Relaxed structures from a DFT study of CH3N adsorbed on Ni(111)

They can include metastable forms and reference structures, such as a clean host or a free molecule. Learned potentials proposed many of the starting structures, and made any amorphous part.

A slab (CH3NNi64, net moment 38.6 μB), relaxed in rev-vdW-DF2 with the first 32 atoms held:
69
Lattice="9.8909 0 0 -4.9455 8.5658 0 0 0 22.5" pbc="T T F"
Ni 0 0 6
Ni 2.473 0 6
Ni 4.946 0 6
Ni 7.418 0 6
Ni -1.236 2.141 6
Ni 1.236 2.141 6
Ni 3.709 2.141 6
Ni 6.182 2.141 6
Ni -2.473 4.283 6
Ni 0 4.283 6
Ni 2.473 4.283 6
Ni 4.946 4.283 6
Ni -3.709 6.424 6
Ni -1.236 6.424 6
Ni 1.236 6.424 6
Ni 3.709 6.424 6
Ni 0 1.428 8.019
Ni 2.473 1.428 8.019
Ni 4.946 1.428 8.019
Ni 7.418 1.428 8.019
Ni -1.236 3.569 8.019
Ni 1.236 3.569 8.019
Ni 3.709 3.569 8.019
Ni 6.182 3.569 8.019
Ni -2.473 5.71 8.019
Ni 0 5.71 8.019
Ni 2.473 5.71 8.019
Ni 4.946 5.71 8.019
Ni -3.709 7.852 8.019
Ni -1.236 7.852 8.019
Ni 1.236 7.852 8.019
Ni 3.709 7.852 8.019
Ni 1.23 0.704 10.048
Ni 3.713 0.713 10.028
Ni 6.197 0.705 10.049
Ni 8.659 0.709 10.032
Ni 0.007 2.849 10.028
Ni 7.42 2.85 10.027
Ni 2.477 2.853 10.029
Ni 4.949 2.852 10.028
Ni -1.23 4.993 10.032
Ni 1.246 4.994 10.028
Ni 3.715 5.007 10.048
Ni 6.184 4.992 10.027
Ni -2.468 7.138 10.027
Ni 0.006 7.139 10.027
Ni 2.479 7.137 10.032
Ni 4.95 7.136 10.032
Ni 4.946 0 12.025
Ni 1.246 2.14 12.026
Ni 3.714 2.139 12.03
Ni 6.182 2.141 12.025
Ni -1.232 2.181 12.016
Ni -2.466 4.279 12.028
Ni 0.008 4.278 12.03
Ni 2.478 4.275 12.026
Ni 4.954 4.275 12.025
Ni -3.664 6.398 12.017
Ni -1.229 6.42 12.028
Ni 1.205 6.401 12.016
Ni -2.461 8.562 12.025
Ni 0.029 0.009 12.122
Ni 7.403 0.009 12.122
Ni 3.716 6.394 12.121
N 3.721 7.845 13.238
C 3.725 7.841 14.695
H 8.67 0.309 15.075
H 2.829 7.324 15.073
H 4.62 7.324 15.072

A slab (CH3NNi64, net moment 38.6 μB), relaxed in rev-vdW-DF2 with the first 32 atoms held:
69
Lattice="9.8909 0 0 -4.9455 8.5658 0 0 0 22.5" pbc="T T F"
Ni 0 0 6
Ni 2.473 0 6
Ni 4.946 0 6
Ni 7.418 0 6
Ni -1.236 2.141 6
Ni 1.236 2.141 6
Ni 3.709 2.141 6
Ni 6.182 2.141 6
Ni -2.473 4.283 6
Ni 0 4.283 6
Ni 2.473 4.283 6
Ni 4.946 4.283 6
Ni -3.709 6.424 6
Ni -1.236 6.424 6
Ni 1.236 6.424 6
Ni 3.709 6.424 6
Ni 0 1.428 8.019
Ni 2.473 1.428 8.019
Ni 4.946 1.428 8.019
Ni 7.418 1.428 8.019
Ni -1.236 3.569 8.019
Ni 1.236 3.569 8.019
Ni 3.709 3.569 8.019
Ni 6.182 3.569 8.019
Ni -2.473 5.71 8.019
Ni 0 5.71 8.019
Ni 2.473 5.71 8.019
Ni 4.946 5.71 8.019
Ni -3.709 7.852 8.019
Ni -1.236 7.852 8.019
Ni 1.236 7.852 8.019
Ni 3.709 7.852 8.019
Ni 1.243 0.712 10.031
Ni 3.715 0.721 10.043
Ni 6.187 0.721 10.043
Ni 8.659 0.711 10.03
Ni 2.485 2.85 10.042
Ni 7.415 2.847 10.043
Ni 0.005 2.852 10.032
Ni 4.95 2.853 10.01
Ni -1.234 4.993 10.024
Ni 1.242 4.993 10.023
Ni 3.72 4.989 10.042
Ni 6.178 4.988 10.043
Ni -2.468 7.135 10.031
Ni 0.004 7.138 10.024
Ni 2.478 7.135 10.032
Ni 4.95 7.133 10.031
Ni -1.223 2.132 12.03
Ni 1.236 2.135 12.029
Ni -2.431 4.298 12.016
Ni 0.006 4.28 12.026
Ni 2.442 4.3 12.016
Ni -3.701 6.427 12.03
Ni -1.231 6.421 12.027
Ni 1.242 6.421 12.026
Ni 3.715 6.427 12.029
Ni 0.008 8.522 12.016
Ni -4.938 8.561 12.032
Ni -2.471 8.558 12.03
Ni 2.488 8.559 12.03
Ni 3.695 2.125 12.121
Ni 6.212 2.124 12.125
Ni 4.952 4.303 12.121
N 4.949 2.853 13.239
C 4.943 2.856 14.697
H 4.953 1.822 15.074
H 4.041 3.365 15.07
H 5.833 3.382 15.075
